Relaxed surfaces of Mn3Si (I-4)

Miller indices refer to the conventional cell with roughly a = 9.3 Å, c = 4.7 Å. A slab's termination, or an adsorbate's site, needn't be the most stable one. Unless it was free, the lattice is the bulk crystal's, which may come from another functional.

A (110) slab (48 Mn and 16 Si atoms), relaxed in r2SCAN with the first 24 atoms held:
64
Lattice="4.8165 0 0 0 13.5142 0 0 0 26.5196" pbc="T T F"
Mn 3.545 0.23 11.17
Mn 1.137 6.987 11.17
Si 0.101 2.397 11.542
Si 2.509 9.154 11.542
Mn 2.508 2.741 12.012
Mn 0.1 9.498 12.012
Si 2.307 5.096 12.278
Si 4.716 11.853 12.278
Mn 1.286 0.351 12.385
Mn 3.694 7.108 12.385
Mn 4.716 4.627 12.622
Mn 2.308 11.384 12.622
Mn 4.716 2.131 13.897
Mn 2.308 8.888 13.897
Mn 1.286 6.406 14.135
Mn 3.694 13.163 14.135
Si 2.307 1.661 14.241
Si 4.716 8.418 14.241
Mn 2.508 4.016 14.508
Mn 0.1 10.773 14.508
Si 0.101 4.36 14.977
Si 2.509 11.117 14.977
Mn 3.545 6.527 15.35
Mn 1.137 13.284 15.35
Mn 2.345 2.138 7.183
Mn 4.753 8.895 7.183
Si 4.75 1.618 7.338
Si 2.341 8.375 7.338
Mn 3.77 6.431 7.508
Mn 1.361 13.188 7.508
Mn 0.096 4.02 7.73
Mn 2.504 10.777 7.73
Si 2.497 4.43 8.053
Si 0.089 11.188 8.053
Mn 1.195 6.542 8.604
Mn 3.603 13.3 8.604
Mn 3.521 2.482 9.495
Mn 1.113 9.239 9.495
Mn 1.226 1.269 9.664
Mn 3.634 8.027 9.664
Mn 3.656 5.432 10.104
Mn 1.248 12.189 10.104
Mn 1.156 4.228 10.194
Mn 3.564 10.985 10.194
Mn 1.156 2.529 16.325
Mn 3.564 9.286 16.325
Mn 3.656 1.325 16.416
Mn 1.248 8.082 16.416
Mn 1.226 5.488 16.855
Mn 3.634 12.245 16.855
Mn 3.521 4.275 17.024
Mn 1.113 11.032 17.024
Mn 1.195 0.215 17.916
Mn 3.603 6.972 17.916
Si 2.497 2.327 18.466
Si 0.089 9.084 18.466
Mn 0.096 2.737 18.79
Mn 2.504 9.494 18.79
Mn 3.77 0.326 19.012
Mn 1.361 7.083 19.012
Si 4.75 5.139 19.182
Si 2.341 11.897 19.182
Mn 2.345 4.619 19.336
Mn 4.753 11.377 19.336

A (101) slab (72 Mn and 24 Si atoms), relaxed in r2SCAN with the first 36 atoms held:
96
Lattice="9.556 0 0 0 10.7012 0 0 0 27.0744" pbc="T T F"
Mn 5.21 2.106 11.332
Mn 0.432 7.457 11.332
Mn 1.074 4.492 11.441
Mn 5.852 9.843 11.441
Si 9.036 0.735 12.024
Si 4.258 6.085 12.024
Mn 8.482 3.156 12.115
Mn 3.704 8.506 12.115
Mn 6.111 4.676 12.51
Mn 1.333 10.027 12.51
Mn 1.522 2.028 12.699
Mn 6.3 7.379 12.699
Mn 3.445 3.905 12.898
Mn 8.223 9.256 12.898
Mn 6.796 0.849 13.111
Mn 2.018 6.2 13.111
Mn 4.029 0.456 13.326
Mn 8.807 5.806 13.326
Si 5.298 2.677 13.742
Si 0.52 8.027 13.742
Mn 0.749 3.889 14.292
Mn 5.527 9.24 14.292
Mn 9.124 1.305 14.433
Mn 4.346 6.655 14.433
Mn 7.538 3.482 14.481
Mn 2.76 8.833 14.481
Si 1.909 0.488 14.62
Si 6.687 5.839 14.62
Si 2.869 4.91 15.088
Si 7.647 10.26 15.088
Mn 3.256 2.45 15.184
Mn 8.034 7.801 15.184
Mn 5.21 4.274 15.633
Mn 0.432 9.625 15.633
Mn 5.852 1.31 15.742
Mn 1.074 6.66 15.742
Mn 1.081 2.412 7.301
Mn 5.859 7.763 7.301
Si 4.191 3.959 7.603
Si 8.969 9.31 7.603
Mn 8.51 0.947 8.038
Mn 3.732 6.298 8.038
Mn 6.153 2.563 8.163
Mn 1.375 7.914 8.163
Mn 6.288 5.289 8.356
Mn 1.51 10.64 8.356
Mn 3.444 1.775 8.569
Mn 8.222 7.126 8.569
Mn 2.096 4.052 8.883
Mn 6.874 9.402 8.883
Mn 8.779 3.685 8.998
Mn 4.001 9.036 8.998
Si 5.335 0.503 9.318
Si 0.557 5.853 9.318
Mn 0.751 1.767 10.046
Mn 5.529 7.117 10.046
Mn 4.348 4.482 10.136
Mn 9.126 9.832 10.136
Mn 7.493 1.307 10.237
Mn 2.715 6.657 10.237
Si 6.683 3.691 10.325
Si 1.905 9.042 10.325
Si 2.897 2.743 10.81
Si 7.675 8.093 10.81
Mn 3.293 0.288 10.867
Mn 8.071 5.639 10.867
Si 9.05 2.897 16.305
Si 4.272 8.248 16.305
Mn 8.49 5.301 16.404
Mn 3.712 10.651 16.404
Mn 1.334 1.467 16.84
Mn 6.112 6.817 16.84
Mn 1.567 4.145 17.035
Mn 6.345 9.496 17.035
Mn 8.24 0.735 17.194
Mn 3.462 6.086 17.194
Mn 6.798 2.992 17.452
Mn 2.02 8.343 17.452
Mn 3.954 2.595 17.571
Mn 8.732 7.945 17.571
Si 5.276 4.728 18.153
Si 0.498 10.079 18.153
Mn 5.579 0.702 18.483
Mn 0.801 6.052 18.483
Mn 9.192 3.446 18.728
Mn 4.414 8.797 18.728
Mn 2.814 0.215 18.776
Mn 7.592 5.566 18.776
Si 1.97 2.553 19.066
Si 6.748 7.904 19.066
Mn 3.066 4.68 19.434
Mn 7.844 10.031 19.434
Si 7.548 1.76 19.501
Si 2.77 7.11 19.501
Mn 0.313 1.055 19.925
Mn 5.091 6.406 19.925

A (100) slab (48 Mn and 16 Si atoms, net moment 0.8 μB), relaxed in r2SCAN with the first 34 atoms held:
64
Lattice="4.8165 0 0 0 9.556 0 0 0 33.1324" pbc="T T F"
Mn 2.508 5.21 11.658
Mn 1.137 0.749 11.918
Mn 3.679 8.482 12.243
Si 2.307 2.869 12.471
Mn 4.716 3.445 12.56
Mn 4.716 6.111 13.423
Si 2.307 6.687 13.512
Mn 3.679 1.074 13.74
Mn 1.137 8.807 14.065
Mn 2.508 4.346 14.325
Mn 1.123 2.018 14.513
Si 0.101 4.258 14.9
Mn 3.694 8.034 15.01
Mn 1.286 6.3 15.751
Si 2.509 0.52 15.861
Mn 3.531 2.76 16.248
Mn 0.1 0.432 16.436
Mn 3.545 5.527 16.696
Mn 1.271 3.704 17.021
Si 4.716 7.647 17.249
Mn 2.308 8.223 17.338
Mn 2.308 1.333 18.201
Si 4.716 1.909 18.29
Mn 1.271 5.852 18.518
Mn 3.545 4.029 18.843
Mn 0.1 9.124 19.103
Mn 3.531 6.796 19.291
Si 2.509 9.036 19.678
Mn 1.286 3.256 19.788
Mn 3.694 1.522 20.529
Si 0.101 5.298 20.639
Mn 1.123 7.538 21.026
Mn 2.508 5.21 21.214
Mn 1.137 0.749 21.474
Mn 3.502 5.578 7.316
Si 0.119 7.505 7.517
Mn 1.142 3.751 7.637
Mn 2.485 8.18 7.786
Si 4.663 1.89 8.575
Mn 2.266 1.39 8.676
Mn 1.281 5.886 9.061
Mn 3.559 3.98 9.377
Mn 0.094 9.147 9.374
Mn 3.596 6.835 9.745
Si 2.509 9.069 10.122
Mn 1.234 3.207 10.26
Mn 3.725 1.524 10.958
Si 0.1 5.293 11.111
Mn 1.129 7.547 11.465
Mn 3.697 8.474 21.748
Si 2.321 2.862 22.069
Mn 4.74 3.464 22.235
Mn 4.748 6.095 23.026
Si 2.335 6.717 23.032
Mn 3.619 1.004 23.289
Mn 1.176 8.834 23.569
Mn 2.547 4.411 23.907
Mn 1.111 2.003 24.149
Mn 3.717 8.058 24.493
Si 0.212 4.373 24.811
Mn 1.262 6.686 25.341
Si 2.449 0.344 25.61
Mn 3.448 2.647 25.563
Mn 0.053 0.203 25.93

A (001) slab (72 Mn and 24 Si atoms), relaxed in r2SCAN with the first 40 atoms held:
96
Lattice="9.556 0 0 0 9.556 0 0 0 28.5954" pbc="T T F"
Mn 6.3 2.76 11.808
Mn 3.704 4.029 11.822
Mn 5.852 5.527 11.822
Mn 3.256 6.796 11.808
Mn 8.807 1.074 11.957
Mn 2.018 1.522 11.971
Mn 7.538 8.034 11.971
Mn 0.749 8.482 11.957
Si 4.258 1.909 12.993
Mn 0.432 3.445 12.993
Mn 9.124 6.111 12.993
Si 5.298 7.647 12.993
Mn 6.111 0.432 13.194
Si 7.647 4.258 13.194
Si 1.909 5.298 13.194
Mn 3.445 9.124 13.194
Mn 1.074 0.749 14.231
Mn 8.034 2.018 14.216
Mn 1.522 7.538 14.216
Mn 8.482 8.807 14.231
Mn 2.76 3.256 14.379
Mn 5.527 3.704 14.365
Mn 4.029 5.852 14.365
Mn 6.796 6.3 14.379
Mn 4.346 1.333 15.402
Si 0.52 2.869 15.401
Si 9.036 6.687 15.401
Mn 5.21 8.223 15.402
Si 6.687 0.52 15.603
Mn 8.223 4.346 15.602
Mn 1.333 5.21 15.602
Si 2.869 9.036 15.603
Mn 6.3 2.76 16.624
Mn 3.704 4.029 16.639
Mn 5.852 5.527 16.639
Mn 3.256 6.796 16.624
Mn 8.807 1.074 16.773
Mn 2.018 1.522 16.787
Mn 7.538 8.034 16.787
Mn 0.749 8.482 16.773
Mn 8.736 1.042 7.243
Mn 1.866 1.484 7.207
Mn 7.69 8.072 7.207
Mn 0.82 8.514 7.243
Si 4.118 1.886 8.051
Si 5.438 7.67 8.051
Mn 0.402 3.461 8.175
Mn 9.154 6.095 8.175
Si 7.617 4.193 8.322
Si 1.939 5.363 8.322
Mn 6.092 0.543 8.373
Mn 3.464 9.013 8.373
Mn 8.008 2.058 9.429
Mn 1.548 7.498 9.429
Mn 1.102 0.757 9.454
Mn 2.798 3.327 9.495
Mn 5.554 3.633 9.526
Mn 4.002 5.923 9.526
Mn 6.758 6.229 9.495
Mn 8.454 8.799 9.454
Mn 4.339 1.351 10.533
Mn 5.217 8.205 10.533
Si 0.544 2.882 10.593
Si 9.012 6.674 10.593
Si 6.68 0.524 10.809
Mn 8.219 4.332 10.782
Mn 1.337 5.224 10.782
Si 2.876 9.032 10.809
Si 4.254 1.902 17.786
Mn 0.445 3.44 17.813
Mn 9.111 6.116 17.813
Si 5.302 7.654 17.786
Si 7.66 4.234 18.003
Si 1.896 5.322 18.003
Mn 6.129 0.439 18.063
Mn 3.427 9.117 18.063
Mn 1.145 0.775 19.07
Mn 8.104 1.981 19.1
Mn 5.534 3.676 19.141
Mn 4.022 5.88 19.141
Mn 1.452 7.575 19.1
Mn 8.411 8.781 19.07
Mn 2.719 3.228 19.166
Mn 6.837 6.328 19.166
Mn 4.234 1.314 20.222
Mn 5.322 8.242 20.222
Si 0.583 2.84 20.272
Si 8.973 6.716 20.272
Mn 8.238 4.377 20.422
Mn 1.318 5.179 20.422
Si 6.664 0.66 20.545
Si 2.892 8.896 20.545
Mn 6.261 2.912 21.388
Mn 3.734 3.958 21.352
Mn 5.822 5.598 21.352
Mn 3.295 6.645 21.388
